Relaxed point defects in Mg2SeS (R3m)

Each is one defect in a periodic cell, named by the atoms that it adds and removes. Nearby atoms may have rearranged, and its site needn't be the most stable one. Unless it was free, the lattice is the bulk crystal's, which may come from another functional.

One S vacancy (Mg24S11Se12, charge +2), relaxed in r2SCAN+rVV10:
47
Lattice="-8.1822 2.362 -6.6859 -2.0455 -8.267 -6.6859 -10.2277 1.181 6.6859" pbc="T T T"
Mg -10.204 -2.909 -9.966
Se -4.185 -7.052 -7.656
Se -8.201 -0.093 -7.656
Se -10.22 -3.568 -7.584
Se -14.316 -3.528 -7.62
Se -6.11 -3.525 -7.648
Mg -16.343 -4.74 -6.737
Mg -12.303 -4.705 -6.692
Mg -8.119 -4.683 -6.692
Mg -10.28 -1.182 -6.671
S -12.24 -4.763 -4.257
S -16.315 -4.687 -4.294
S -8.13 -4.689 -4.266
S -4.109 -4.73 -4.295
S -18.355 -1.153 -4.293
S -14.289 -1.159 -4.26
S -6.152 -1.189 -4.294
S -10.257 -1.249 -4.249
S -12.349 2.376 -4.249
Mg -14.286 -5.883 -3.557
Mg -10.149 -5.857 -3.538
Mg -6.142 -5.897 -3.47
Mg -12.314 -2.44 -3.512
Mg -8.181 -2.364 -3.47
Mg -4.142 -2.389 -3.536
Mg -16.316 -2.332 -3.501
Mg -14.41 1.191 -3.511
Mg -5.578 0.889 -3.28
Mg -10.857 0.821 -3.235
Se -4.1 -2.363 -0.977
Se -12.258 -2.324 -0.957
Se -14.281 1.179 -0.956
Se -10.195 -5.883 -0.95
Se -8.171 -2.363 -0.934
Se -10.22 1.189 -0.879
Se -6.157 1.206 -0.899
Mg -14.288 -3.502 -0.055
Mg -10.234 -3.512 -0.051
Mg -16.316 0.01 -0.054
Mg -6.134 -3.539 -0.011
Mg -8.183 -0.03 -0.007
Mg -4.122 -0.04 0.016
Mg -12.276 0.001 0.055
S -8.205 0.051 2.428
S -12.303 -0.012 2.484
Mg -10.198 -1.16 3.129
Mg -10.259 1.166 5.997

One S vacancy (Mg24S11Se12, charge -2, atomic moments summing to 0.5 μB), relaxed in r2SCAN+rVV10:
47
Lattice="-8.1822 2.362 -6.6859 -2.0455 -8.267 -6.6859 -10.2277 1.181 6.6859" pbc="T T T"
Mg -10.2 -5.882 -12.713
Mg -10.186 -3.769 -10.449
Se -10.223 -3.552 -7.757
Se -4 -7.146 -7.564
Se -14.359 -3.559 -7.616
Se -6.107 -3.523 -7.57
Se -8.192 0.116 -7.563
Mg -12.252 -4.735 -6.775
Mg -8.2 -4.731 -6.758
Mg -10.191 -1.193 -6.731
Mg -4.067 -4.789 -6.646
Mg -16.442 -4.716 -6.64
Mg -6.186 -1.123 -6.647
S -12.257 -4.746 -4.308
S -8.191 -4.726 -4.293
S -10.257 -1.263 -4.281
S -14.308 -1.172 -4.251
S -12.363 2.383 -4.28
S -16.266 -4.697 -4.205
S -4.11 -4.698 -4.217
S -6.129 -1.204 -4.217
S -18.34 -1.104 -4.203
Mg -10.071 1.276 -3.785
Mg -6.316 1.336 -3.761
Mg -10.217 -5.897 -3.481
Mg -6.136 -5.901 -3.513
Mg -12.275 -2.395 -3.502
Mg -8.182 -2.36 -3.513
Mg -4.095 -2.359 -3.493
Mg -16.348 -2.35 -3.459
Mg -14.353 1.2 -3.502
Mg -14.277 -5.914 -3.437
Se -10.225 1.186 -1.081
Se -6.146 1.194 -1.069
Se -10.299 -5.945 -0.928
Se -12.278 -2.37 -0.929
Se -8.22 -2.388 -0.93
Se -4.095 -2.361 -0.919
Se -14.332 1.184 -0.929
Mg -12.244 0.02 -0.05
Mg -8.185 0.026 -0.09
Mg -10.264 -3.614 0.048
Mg -6.148 -3.547 -0.019
Mg -4.087 0.042 -0.045
S -12.261 0.011 2.408
S -8.198 0.029 2.377
Mg -10.218 -1.135 3.25

One S vacancy (Mg24S11Se12, charge -1, atomic moments summing to 0.2 μB), loosely relaxed in r2SCAN+rVV10:
47
Lattice="-8.1822 2.362 -6.6859 -2.0455 -8.267 -6.6859 -10.2277 1.181 6.6859" pbc="T T T"
Mg -10.401 -3.761 -10.277
Se -10.241 -3.536 -7.659
Se -14.341 -3.555 -7.633
Se -6.142 -3.541 -7.625
Se -8.188 0.047 -7.62
Se -3.972 -7.153 -7.529
Mg -16.396 -4.725 -6.662
Mg -12.269 -4.719 -6.709
Mg -8.202 -4.742 -6.738
Mg -10.202 -1.169 -6.71
Mg -6.163 -1.158 -6.685
Mg -8.063 2.278 -6.194
S -12.256 -4.688 -4.253
S -8.229 -4.74 -4.275
S -4.142 -4.672 -4.266
S -6.113 -1.275 -4.254
S -14.33 -1.176 -4.265
S -10.191 -1.066 -4.26
S -12.306 2.387 -4.305
S -16.298 -4.732 -4.223
S -18.489 -1.25 -4.237
Mg -6.237 1.18 -3.758
Mg -10.018 1.47 -3.626
Mg -10.255 -5.926 -3.458
Mg -6.151 -5.894 -3.524
Mg -16.39 -2.372 -3.502
Mg -8.197 -2.362 -3.52
Mg -4.059 -2.354 -3.499
Mg -12.23 -2.298 -3.521
Mg -14.313 1.192 -3.515
Mg -14.269 -5.9 -3.42
Se -6.15 1.194 -1.084
Se -10.199 1.205 -1.01
Se -10.279 -5.929 -0.885
Se -8.204 -2.37 -0.938
Se -4.091 -2.354 -0.931
Se -12.277 -2.349 -0.95
Se -14.322 1.184 -0.944
Mg -8.16 0.022 -0.052
Mg -4.094 0.048 -0.069
Mg -14.323 -3.568 -0.019
Mg -10.249 -3.561 0.006
Mg -6.141 -3.546 -0.03
Mg -12.243 0.029 -0.047
S -12.247 0.024 2.409
S -8.2 -0.014 2.406
Mg -10.246 -1.223 3.194

One Se vacancy (Mg24S12Se11, charge -2), relaxed in r2SCAN+rVV10:
47
Lattice="-8.1822 2.362 -6.6859 -2.0455 -8.267 -6.6859 -10.2277 1.181 6.6859" pbc="T T T"
S -10.255 -6 -10.853
Mg -10.141 -3.566 -10.406
Se -4.136 -7.111 -7.744
Se -10.185 -3.48 -7.7
Se -14.317 -3.637 -7.57
Se -6.072 -3.602 -7.594
Se -8.118 0.294 -7.516
Mg -16.803 -4.493 -7.129
Mg -8.189 -4.755 -6.74
Mg -10.129 -1.099 -6.745
Mg -12.172 -4.701 -6.632
S -16.46 -4.662 -4.464
S -8.165 -4.744 -4.296
S -14.291 -1.209 -4.272
S -10.21 -1.204 -4.285
S -6.149 -1.22 -4.261
S -12.273 2.34 -4.267
S -12.174 -4.78 -4.165
S -4.107 -4.739 -4.235
S -18.323 -1.035 -4.091
Mg -14.387 -5.822 -3.624
Mg -6.15 -5.92 -3.454
Mg -16.359 -2.368 -3.49
Mg -12.247 -2.394 -3.501
Mg -8.19 -2.422 -3.472
Mg -4.093 -2.38 -3.512
Mg -10.242 1.142 -3.476
Mg -14.337 1.161 -3.492
Mg -6.123 1.168 -3.542
Mg -10.03 -6.048 -3.108
Se -12.255 -2.263 -0.96
Se -6.169 1.104 -0.956
Se -8.363 -2.59 -0.9
Se -4.117 -2.401 -0.933
Se -14.346 1.213 -0.94
Se -10.212 1.196 -0.909
Mg -8.231 -0.161 -0.059
Mg -16.395 0.001 -0.058
Mg -14.157 -3.632 -0.001
Mg -6.19 -3.614 -0.039
Mg -4.079 -0.014 -0.036
Mg -12.299 0.061 -0.014
Mg -12.023 -6.52 0.073
Mg -10.567 -3.937 0.156
S -12.293 0.027 2.435
S -8.154 -0.018 2.368
Mg -10.189 -1.058 3.284

One Mg vacancy (Mg23S12Se12, charge -2), relaxed in r2SCAN+rVV10:
47
Lattice="-8.1822 2.362 -6.6859 -2.0455 -8.267 -6.6859 -10.2277 1.181 6.6859" pbc="T T T"
S -10.222 -5.902 -10.892
Mg -10.217 -3.611 -10.221
Se -3.97 -7.157 -7.59
Se -14.326 -3.558 -7.626
Se -10.227 -3.511 -7.619
Se -6.117 -3.533 -7.612
Se -8.183 0.14 -7.591
Mg -16.453 -4.689 -6.727
Mg -12.259 -4.723 -6.701
Mg -8.179 -4.722 -6.726
Mg -10.141 -1.109 -6.741
S -16.349 -4.729 -4.26
S -12.27 -4.723 -4.264
S -8.18 -4.724 -4.269
S -4.09 -4.724 -4.266
S -18.405 -1.169 -4.26
S -14.326 -1.187 -4.264
S -10.231 -1.18 -4.264
S -6.136 -1.181 -4.266
S -12.274 2.357 -4.264
Mg -6.125 -5.908 -3.515
Mg -16.387 -2.378 -3.495
Mg -12.265 -2.368 -3.504
Mg -8.179 -2.352 -3.515
Mg -4.092 -2.363 -3.514
Mg -14.318 1.188 -3.504
Mg -10.157 1.221 -3.538
Mg -6.189 1.223 -3.534
Mg -14.32 -5.908 -3.4
Mg -10.224 -5.905 -3.404
Se -10.311 -5.955 -0.913
Se -12.273 -2.359 -0.941
Se -8.199 -2.363 -0.94
Se -4.103 -2.369 -0.942
Se -14.315 1.176 -0.941
Se -10.238 1.174 -0.938
Se -6.108 1.165 -0.933
Mg -14.307 -3.651 -0.057
Mg -3.985 0.039 -0.055
Mg -16.452 0.064 -0.057
Mg -10.241 -3.641 -0.041
Mg -6.141 -3.547 -0.03
Mg -12.282 -0.007 -0.001
Mg -8.173 0.009 -0.015
S -12.276 -0.004 2.431
S -8.178 0 2.422
Mg -10.228 -1.185 3.285

One Mg vacancy (Mg23S12Se12, charge -1, atomic moments summing to 0.6 μB), relaxed in r2SCAN+rVV10:
47
Lattice="-8.1822 2.362 -6.6859 -2.0455 -8.267 -6.6859 -10.2277 1.181 6.6859" pbc="T T T"
S -10.21 -5.896 -10.911
Mg -10.236 -3.61 -10.197
Se -3.9 -7.093 -7.607
Se -14.41 -3.56 -7.623
Se -6.154 -3.554 -7.615
Se -10.231 -3.456 -7.606
Se -8.091 0.169 -7.607
Mg -16.483 -4.775 -6.687
Mg -12.287 -4.684 -6.727
Mg -8.22 -4.747 -6.724
Mg -10.117 -1.053 -6.706
S -12.284 -4.695 -4.288
S -8.216 -4.745 -4.262
S -4.102 -4.72 -4.251
S -14.327 -1.186 -4.266
S -10.213 -1.16 -4.252
S -12.246 2.363 -4.253
S -16.368 -4.735 -4.247
S -18.421 -1.18 -4.247
S -6.138 -1.193 -4.25
Mg -10.275 -5.933 -3.524
Mg -6.145 -5.905 -3.515
Mg -16.382 -2.373 -3.499
Mg -8.185 -2.372 -3.515
Mg -4.085 -2.359 -3.505
Mg -12.258 -2.342 -3.517
Mg -14.292 1.182 -3.517
Mg -10.139 1.231 -3.51
Mg -6.198 1.207 -3.512
Mg -14.307 -5.891 -3.447
Se -10.395 -6.004 -0.959
Se -8.241 -2.436 -0.938
Se -4.077 -2.355 -0.932
Se -12.292 -2.332 -0.949
Se -14.3 1.147 -0.948
Se -6.063 1.133 -0.922
Se -10.197 1.197 -0.922
Mg -14.321 -3.582 -0.028
Mg -10.33 -3.624 -0.001
Mg -6.136 -3.544 -0.026
Mg -16.398 0.016 -0.027
Mg -12.241 0.017 0.008
Mg -8.153 -0.035 -0.041
Mg -3.925 0.03 -0.021
S -12.263 0.004 2.444
S -8.161 -0.025 2.398
Mg -10.208 -1.179 3.238

One interstitial S atom (Mg24S13Se12, charge -2), relaxed in r2SCAN+rVV10:
49
Lattice="-8.1822 2.362 -6.6859 -2.0455 -8.267 -6.6859 -10.2277 1.181 6.6859" pbc="T T T"
S -10.228 -5.905 -10.823
Mg -9.941 -3.614 -10.011
Se -14.312 -3.545 -7.686
Se -4.121 -7.032 -7.549
Se -8.15 -0.054 -7.548
Se -8.163 -6.967 -7.444
Se -10.115 -3.586 -7.444
Mg -16.38 -4.778 -6.805
Mg -12.267 -4.7 -6.685
Mg -10.241 -1.181 -6.666
Mg -8.262 2.316 -6.572
Mg -4.318 -4.604 -6.528
Mg -6.145 -1.435 -6.526
Mg -7.976 -4.605 -6.408
S -6.166 -3.557 -5.045
S -16.315 -4.664 -4.382
S -18.336 -1.169 -4.382
S -14.153 -1.086 -4.399
S -12.424 -4.736 -4.236
S -10.163 -1.196 -4.216
S -12.253 2.424 -4.216
S -3.685 -4.893 -4.087
S -6.079 -0.739 -4.086
S -8.584 -4.956 -3.988
Mg -16.216 -2.276 -3.846
Mg -6.122 -5.678 -3.621
Mg -7.978 -2.461 -3.62
Mg -4.261 -2.457 -3.639
Mg -12.23 -2.368 -3.49
Mg -14.301 1.22 -3.49
Mg -10.231 1.178 -3.452
Mg -10.536 -6.084 -3.394
Mg -14.433 -5.928 -3.443
Mg -6.054 1.469 -3.324
Se -16.382 -2.371 -1.425
Se -8.179 -2.355 -0.998
Se -4.05 -2.337 -1.014
Se -12.379 -2.367 -0.927
Se -14.375 1.092 -0.927
Se -10.239 1.174 -0.882
Se -10.336 -5.968 -0.843
Mg -10.282 -3.53 -0.12
Mg -6.092 -3.518 -0.137
Mg -12.293 -0.012 0.025
Mg -8.157 -0.007 0.002
Mg -4.097 -0.01 0.02
S -8.268 -0.126 2.451
S -12.321 -0.028 2.468
Mg -10.306 -1.269 3.243

One interstitial S atom (Mg24S13Se12, charge -1, atomic moments summing to 0.6 μB), loosely relaxed in r2SCAN+rVV10:
49
Lattice="-8.1822 2.362 -6.6859 -2.0455 -8.267 -6.6859 -10.2277 1.181 6.6859" pbc="T T T"
S -10.232 -5.908 -10.821
Mg -10.055 -3.581 -10.058
Se -14.314 -3.527 -7.676
Se -4.107 -7.028 -7.54
Se -10.183 -3.56 -7.493
Se -8.139 -0.042 -7.54
Mg -16.361 -4.763 -6.79
Mg -12.299 -4.699 -6.668
Mg -4.219 -4.625 -6.585
Mg -6.114 -1.342 -6.586
Mg -10.209 -1.179 -6.635
Mg -8.259 2.317 -6.566
Mg -8.276 -4.777 -6.375
S -6.361 -3.673 -5.516
S -16.338 -4.709 -4.352
S -18.384 -1.165 -4.352
S -14.183 -1.103 -4.382
S -12.378 -4.718 -4.217
S -10.167 -1.189 -4.2
S -12.251 2.419 -4.2
S -3.828 -4.768 -4.089
S -6.043 -0.93 -4.09
S -8.53 -4.923 -3.889
Mg -16.266 -2.305 -3.944
Mg -6.143 -5.734 -3.62
Mg -8.038 -2.451 -3.62
Mg -12.239 -2.354 -3.476
Mg -4.084 -2.358 -3.517
Mg -14.296 1.207 -3.477
Mg -14.39 -5.887 -3.429
Mg -10.233 1.178 -3.431
Mg -6.083 1.35 -3.372
Mg -10.515 -6.07 -3.327
Se -16.246 -2.295 -1.462
Se -8.166 -2.365 -0.99
Se -12.333 -2.342 -0.915
Se -4.015 -2.318 -0.941
Se -14.331 1.119 -0.915
Se -10.219 1.186 -0.871
Se -10.326 -5.961 -0.793
Se -6.129 1.229 -0.806
Mg -10.26 -3.521 -0.103
Mg -6.075 -3.507 -0.122
Mg -12.261 0.007 0.041
Mg -8.174 -0.034 0.019
Mg -4.08 0.015 0.051
S -8.23 -0.091 2.469
S -12.241 0.019 2.486
Mg -10.248 -1.251 3.257

One interstitial Se atom (Mg24S12Se13, charge -2), loosely relaxed in r2SCAN+rVV10:
49
Lattice="-8.1822 2.362 -6.6859 -2.0455 -8.267 -6.6859 -10.2277 1.181 6.6859" pbc="T T T"
S -10.212 -5.895 -10.847
Mg -9.892 -3.609 -10.037
Se -14.294 -3.538 -7.705
Se -4.099 -7.033 -7.59
Se -8.14 -0.033 -7.589
Se -8.151 -6.976 -7.475
Se -10.116 -3.571 -7.474
Mg -16.367 -4.764 -6.837
Mg -12.254 -4.695 -6.707
Mg -10.217 -1.169 -6.696
Mg -4.254 -4.616 -6.588
Mg -6.125 -1.377 -6.589
Mg -8.246 2.326 -6.591
Mg -8.014 -4.628 -6.447
Se -6.144 -3.548 -5.059
S -16.291 -4.646 -4.42
S -18.305 -1.156 -4.421
S -14.13 -1.071 -4.445
S -12.412 -4.723 -4.264
S -10.155 -1.175 -4.248
S -12.232 2.422 -4.246
S -3.621 -4.891 -4.119
S -6.047 -0.69 -4.119
S -8.597 -4.962 -4
Mg -16.187 -2.259 -3.886
Mg -4.198 -2.424 -3.655
Mg -6.097 -5.724 -3.623
Mg -8.005 -2.417 -3.623
Mg -14.419 -5.913 -3.481
Mg -12.217 -2.356 -3.533
Mg -14.286 1.227 -3.532
Mg -10.209 1.192 -3.476
Mg -10.541 -6.085 -3.409
Mg -6.027 1.505 -3.351
Se -16.365 -2.362 -1.469
Se -12.349 -2.351 -0.974
Se -8.166 -2.342 -1.019
Se -4.025 -2.322 -1.041
Se -14.348 1.112 -0.973
Se -10.325 -5.961 -0.862
Se -10.223 1.184 -0.911
Mg -10.265 -3.524 -0.152
Mg -6.07 -3.504 -0.184
Mg -12.279 -0.003 -0.013
Mg -8.148 0.003 -0.021
Mg -4.076 0.005 -0.009
S -8.252 -0.12 2.423
S -12.286 -0.006 2.426
Mg -10.286 -1.263 3.205

One interstitial Se atom (Mg24S12Se13, charge -1, atomic moments summing to 0.6 μB), relaxed in r2SCAN+rVV10:
49
Lattice="-8.1822 2.362 -6.6859 -2.0455 -8.267 -6.6859 -10.2277 1.181 6.6859" pbc="T T T"
S -10.21 -5.894 -10.857
Mg -9.962 -3.582 -10.097
Se -14.284 -3.523 -7.682
Se -4.09 -7.058 -7.607
Se -8.157 -0.013 -7.607
Se -10.18 -3.551 -7.535
Mg -16.345 -4.734 -6.794
Mg -12.272 -4.709 -6.692
Mg -10.216 -1.163 -6.699
Mg -4.164 -4.677 -6.647
Mg -6.132 -1.269 -6.647
Mg -8.239 2.329 -6.599
Mg -8.229 -4.751 -6.502
Se -6.417 -3.705 -5.231
S -16.291 -4.632 -4.362
S -18.294 -1.162 -4.362
S -14.109 -1.059 -4.421
S -12.37 -4.722 -4.25
S -10.158 -1.163 -4.257
S -12.223 2.414 -4.257
S -3.714 -4.812 -4.171
S -6.025 -0.809 -4.171
S -8.53 -4.922 -3.883
Mg -16.152 -2.238 -3.862
Mg -6.061 -5.796 -3.588
Mg -4.155 -2.398 -3.634
Mg -8.05 -2.349 -3.587
Mg -14.388 -5.912 -3.492
Mg -12.201 -2.355 -3.518
Mg -14.277 1.241 -3.518
Mg -10.208 1.193 -3.472
Mg -10.526 -6.076 -3.358
Mg -6.038 1.431 -3.41
Se -16.263 -2.305 -1.394
Se -12.299 -2.352 -0.962
Se -8.148 -2.341 -0.995
Se -4.019 -2.32 -1.041
Se -14.324 1.155 -0.961
Se -10.216 1.188 -0.915
Se -10.307 -5.95 -0.825
Se -6.12 1.226 -0.849
Mg -6.051 -3.493 -0.156
Mg -10.228 -3.52 -0.108
Mg -12.268 0.003 -0.021
Mg -8.169 -0.006 -0.006
Mg -4.069 0.002 -0.013
S -8.229 -0.083 2.436
S -12.269 0.004 2.416
Mg -10.269 -1.236 3.194

S in place of one Mg atom (Mg23S13Se12, charge +4), loosely relaxed in r2SCAN+rVV10:
48
Lattice="-8.1822 2.362 -6.6859 -2.0455 -8.267 -6.6859 -10.2277 1.181 6.6859" pbc="T T T"
S -10.236 -5.9 -11.388
Mg -10.249 -3.275 -10.174
Se -10.202 -3.524 -7.672
Se -6.182 -3.565 -7.617
Se -14.426 -3.522 -7.617
Se -8.157 0.199 -7.551
Se -3.916 -7.151 -7.548
Mg -12.309 -4.67 -6.761
Mg -14.319 -1.172 -6.674
Mg -16.269 -4.847 -6.573
Mg -8.214 -4.734 -6.645
Mg -10.354 -1.212 -6.645
S -12.27 -4.703 -4.307
S -14.288 -1.155 -4.252
S -10.221 -1.22 -4.264
S -12.316 2.404 -4.27
S -16.301 -4.712 -4.166
S -8.228 -4.74 -4.222
S -4.151 -4.717 -4.24
S -6.168 -1.223 -4.241
S -18.371 -1.125 -4.164
Mg -14.234 -5.937 -3.667
Mg -10.271 -5.919 -3.694
Mg -6.195 -5.896 -3.48
Mg -12.284 -2.365 -3.525
Mg -8.211 -2.4 -3.479
Mg -4.103 -2.36 -3.513
Mg -16.29 -2.315 -3.497
Mg -10.483 1.048 -3.513
Mg -5.929 1.045 -3.496
Mg -14.336 1.187 -3.528
Se -4.092 -2.353 -0.972
Se -12.267 -2.343 -0.963
Se -14.303 1.182 -0.967
Se -10.139 1.245 -1.03
Se -6.123 1.21 -0.993
Se -8.223 -2.448 -0.931
Se -10.361 -5.978 -0.837
S -12.26 -7.074 -0.057
Mg -12.2 0.046 -0.091
Mg -8.167 -0.042 -0.077
Mg -4.197 -0.078 0.035
Mg -14.284 -3.354 0.068
Mg -10.287 -3.396 0.112
Mg -16.187 -0.059 0.067
S -12.294 -0.004 2.377
S -8.171 0.007 2.378
Mg -10.22 -1.082 3.011

S in place of one Mg atom (Mg23S13Se12, charge -2), loosely relaxed in r2SCAN+rVV10:
48
Lattice="-8.1822 2.362 -6.6859 -2.0455 -8.267 -6.6859 -10.2277 1.181 6.6859" pbc="T T T"
S -10.843 -5.574 -11.879
Mg -10.286 -3.649 -10.346
S -9.854 -6.108 -10.019
Se -4.059 -7.105 -7.716
Se -14.339 -3.52 -7.686
Se -6.147 -3.547 -7.693
Se -10.261 -3.447 -7.684
Se -8.18 0.112 -7.693
Mg -16.435 -4.708 -6.822
Mg -12.268 -4.687 -6.772
Mg -8.228 -4.705 -6.811
Mg -10.145 -1.078 -6.777
S -16.221 -4.754 -4.358
S -12.212 -4.68 -4.334
S -8.203 -4.681 -4.346
S -4.137 -4.693 -4.311
S -6.088 -1.254 -4.336
S -18.429 -1.244 -4.348
S -14.345 -1.187 -4.316
S -10.222 -1.111 -4.304
S -12.353 2.371 -4.217
Mg -6.173 -5.872 -3.569
Mg -16.393 -2.411 -3.565
Mg -12.255 -2.324 -3.563
Mg -8.192 -2.322 -3.568
Mg -10.171 1.303 -3.61
Mg -14.197 -5.926 -3.529
Mg -10.202 -5.913 -3.495
Mg -4.06 -2.393 -3.532
Mg -14.387 1.18 -3.548
Mg -5.751 0.983 -3.417
Se -10.293 -5.979 -1.006
Se -12.289 -2.375 -0.998
Se -8.221 -2.351 -1.003
Se -4.108 -2.34 -0.964
Se -14.34 1.151 -0.991
Se -10.301 1.197 -0.965
Se -6.039 1.118 -0.83
Mg -10.252 -3.667 -0.125
Mg -14.337 -3.621 -0.093
Mg -6.161 -3.518 -0.078
Mg -16.465 0.039 -0.129
Mg -12.309 -0.025 -0.052
Mg -8.215 0.027 -0.094
Mg -3.933 0.008 0.037
S -8.226 -0.014 2.347
S -12.269 -0.028 2.379
Mg -10.236 -1.255 3.191

S in place of one Mg atom (Mg23S13Se12, charge -4), loosely relaxed in r2SCAN+rVV10:
48
Lattice="-8.1822 2.362 -6.6859 -2.0455 -8.267 -6.6859 -10.2277 1.181 6.6859" pbc="T T T"
Mg -10.314 -3.725 -10.455
S -9.624 -6.049 -10.361
Se -4.968 -6.969 -8.424
Se -14.251 -3.569 -7.84
Se -10.198 -3.504 -7.726
Se -6.138 -3.515 -7.598
Se -8.223 0.123 -7.574
Mg -16.454 -4.681 -7.069
Mg -12.207 -4.753 -6.89
Mg -14.283 -1.265 -6.751
Mg -4.164 -5.096 -6.68
Mg -8.202 -4.745 -6.735
Mg -10.144 -1.181 -6.713
Mg -6.268 -1.113 -6.592
S -3.929 -7.172 -5.293
S -16.23 -4.598 -4.693
S -12.087 -4.676 -4.455
S -8.003 -4.722 -4.28
S -14.323 -1.321 -4.294
S -18.403 -1.211 -4.321
S -3.951 -4.306 -4.216
S -10.1 -1.151 -4.247
S -6.023 -1.079 -4.127
Mg -14.206 -5.816 -3.951
S -12.472 2.06 -3.958
Mg -5.735 -6.071 -3.786
Mg -9.909 1.429 -3.719
Mg -10.079 -5.918 -3.57
Mg -12.167 -2.348 -3.568
Mg -16.402 -2.466 -3.522
Mg -8.039 -2.351 -3.494
Mg -14.498 0.993 -3.453
Mg -3.946 -2.104 -3.364
Mg -5.493 1.218 -3.065
Se -10.403 -5.984 -1.098
Se -12.349 -2.542 -1.013
Se -10.254 1.108 -1.03
Se -8.195 -2.44 -0.923
Se -14.392 1.071 -0.904
Se -4.064 -2.326 -0.787
Se -6.126 1.042 -0.493
Mg -10.254 -3.716 -0.087
Mg -12.298 -0.144 -0.147
Mg -8.277 -0.067 0.029
Mg -3.848 0.018 0.309
S -12.142 0.029 2.269
S -8.265 -0.079 2.462
Mg -10.278 -1.259 3.289

S in place of one Mg atom (Mg23S13Se12, charge -1, atomic moments summing to 0.6 μB), loosely relaxed in r2SCAN+rVV10:
48
Lattice="-8.1822 2.362 -6.6859 -2.0455 -8.267 -6.6859 -10.2277 1.181 6.6859" pbc="T T T"
S -11.022 -5.553 -12.194
S -9.99 -6.102 -10.377
Mg -10.198 -3.593 -10.334
Se -4.162 -7.069 -7.764
Se -14.321 -3.535 -7.67
Se -10.218 -3.505 -7.714
Se -6.147 -3.509 -7.665
Se -8.184 0.164 -7.566
Mg -16.433 -4.685 -6.806
Mg -12.248 -4.71 -6.78
Mg -8.191 -4.707 -6.759
Mg -10.156 -1.141 -6.765
S -4.094 -4.757 -4.314
S -16.252 -4.728 -4.339
S -12.205 -4.705 -4.34
S -8.186 -4.702 -4.308
S -6.071 -1.255 -4.291
S -18.39 -1.178 -4.301
S -14.319 -1.185 -4.295
S -10.217 -1.184 -4.306
S -12.344 2.365 -4.25
Mg -14.211 -5.92 -3.596
Mg -10.25 1.191 -3.625
Mg -6.159 -5.891 -3.543
Mg -16.363 -2.382 -3.541
Mg -12.261 -2.362 -3.547
Mg -4.036 -2.423 -3.528
Mg -8.17 -2.347 -3.53
Mg -14.371 1.173 -3.518
Mg -10.201 -5.903 -3.443
Mg -5.788 1.011 -3.437
Se -12.266 -2.379 -0.983
Se -4.085 -2.371 -0.964
Se -8.187 -2.35 -0.971
Se -14.319 1.171 -0.962
Se -10.27 1.183 -0.998
Se -10.321 -5.957 -0.941
Se -6.111 1.154 -0.901
Mg -14.325 -3.575 -0.095
Mg -10.216 -3.628 -0.088
Mg -6.14 -3.539 -0.056
Mg -12.28 -0.024 -0.053
Mg -16.421 0.063 -0.066
Mg -8.223 0.014 -0.047
Mg -4.033 -0.011 -0.007
S -12.255 -0.031 2.387
S -8.204 0.004 2.395
Mg -10.219 -1.178 3.258

S in place of one Mg atom (Mg23S13Se12, charge -3, atomic moments summing to 0.7 μB), loosely relaxed in r2SCAN+rVV10:
48
Lattice="-8.1822 2.362 -6.6859 -2.0455 -8.267 -6.6859 -10.2277 1.181 6.6859" pbc="T T T"
S -9.88 -6.044 -10.363
Mg -10.267 -3.682 -10.409
Se -4.665 -6.845 -8.325
Se -14.276 -3.563 -7.733
Se -10.169 -3.47 -7.716
Se -6.109 -3.502 -7.566
Se -8.205 0.168 -7.596
Mg -16.455 -4.689 -6.931
Mg -12.175 -4.738 -6.887
Mg -8.182 -4.725 -6.745
Mg -14.275 -1.223 -6.731
Mg -10.125 -1.138 -6.73
Mg -6.267 -1.097 -6.66
Mg -4.096 -4.97 -6.616
S -3.751 -7.276 -5.703
S -16.279 -4.717 -4.501
S -12.079 -4.703 -4.449
S -8.063 -4.734 -4.285
S -14.315 -1.296 -4.273
S -18.373 -1.243 -4.301
S -10.155 -1.17 -4.262
S -6.063 -1.156 -4.188
S -4.014 -4.47 -4.139
S -12.424 2.193 -4.024
Mg -14.136 -5.914 -3.945
Mg -5.914 -5.998 -3.687
Mg -10.065 1.334 -3.714
Mg -10.104 -5.943 -3.508
Mg -16.364 -2.475 -3.471
Mg -12.196 -2.39 -3.546
Mg -8.107 -2.367 -3.504
Mg -14.441 1.043 -3.451
Mg -3.998 -2.203 -3.38
Mg -5.802 1.136 -3.256
Se -10.371 -5.987 -1.027
Se -12.301 -2.507 -0.982
Se -10.263 1.12 -1.007
Se -8.175 -2.409 -0.936
Se -14.358 1.102 -0.904
Se -4.056 -2.291 -0.817
Se -6.059 1.082 -0.661
Mg -10.217 -3.698 -0.076
Mg -12.282 -0.128 -0.118
Mg -8.223 -0.024 -0.02
Mg -3.851 0.063 0.221
S -12.182 -0.054 2.309
S -8.221 -0.069 2.424
Mg -10.23 -1.272 3.278

Se in place of one Mg atom (Mg23S12Se13, charge -2), loosely relaxed in r2SCAN+rVV10:
48
Lattice="-8.1822 2.362 -6.6859 -2.0455 -8.267 -6.6859 -10.2277 1.181 6.6859" pbc="T T T"
S -10.237 -5.93 -10.923
Mg -10.27 -3.609 -10.133
Se -6.125 -3.495 -7.679
Se -4.108 -7.031 -7.597
Se -10.229 -3.568 -7.571
Se -14.292 -3.529 -7.637
Se -8.272 0.055 -7.504
Mg -16.448 -4.586 -6.764
Mg -8.14 -4.777 -6.728
Mg -12.29 -4.712 -6.557
Mg -10.267 -1.216 -6.615
S -7.907 -4.633 -4.359
S -16.386 -4.61 -4.303
S -14.271 -1.084 -4.253
S -6.178 -1.145 -4.312
S -12.115 2.311 -4.256
Se -9.448 -6.941 -4.248
S -4.056 -4.713 -4.239
S -12.41 -4.641 -4.201
S -18.529 -1.212 -4.19
S -10.247 -1.221 -4.191
Mg -16.354 -2.233 -3.551
Mg -6.093 1.221 -3.6
Mg -6.093 -5.954 -3.512
Mg -14.364 -5.777 -3.491
Mg -12.33 -2.385 -3.459
Mg -8.185 -2.4 -3.49
Mg -4.204 -2.356 -3.499
Mg -14.334 1.38 -3.544
Mg -10.162 1.113 -3.425
Se -6.049 1.161 -1.075
Se -10.27 -5.77 -0.93
Se -4.092 -2.374 -0.934
Se -12.287 -2.264 -0.875
Se -8.161 -2.28 -0.947
Se -10.19 1.201 -0.863
Se -14.336 1.27 -0.948
Mg -16.379 0.045 -0.076
Mg -12.222 -6.956 -0.006
Mg -14.32 -3.486 -0.001
Mg -10.222 -3.484 0.031
Mg -6.166 -3.53 -0.005
Mg -4.062 0 -0.002
Mg -12.296 0.096 0.022
Mg -8.078 0.12 0.125
S -8.497 -0.795 2.367
S -12.449 0.086 2.471
Mg -10.6 -1.253 3.348
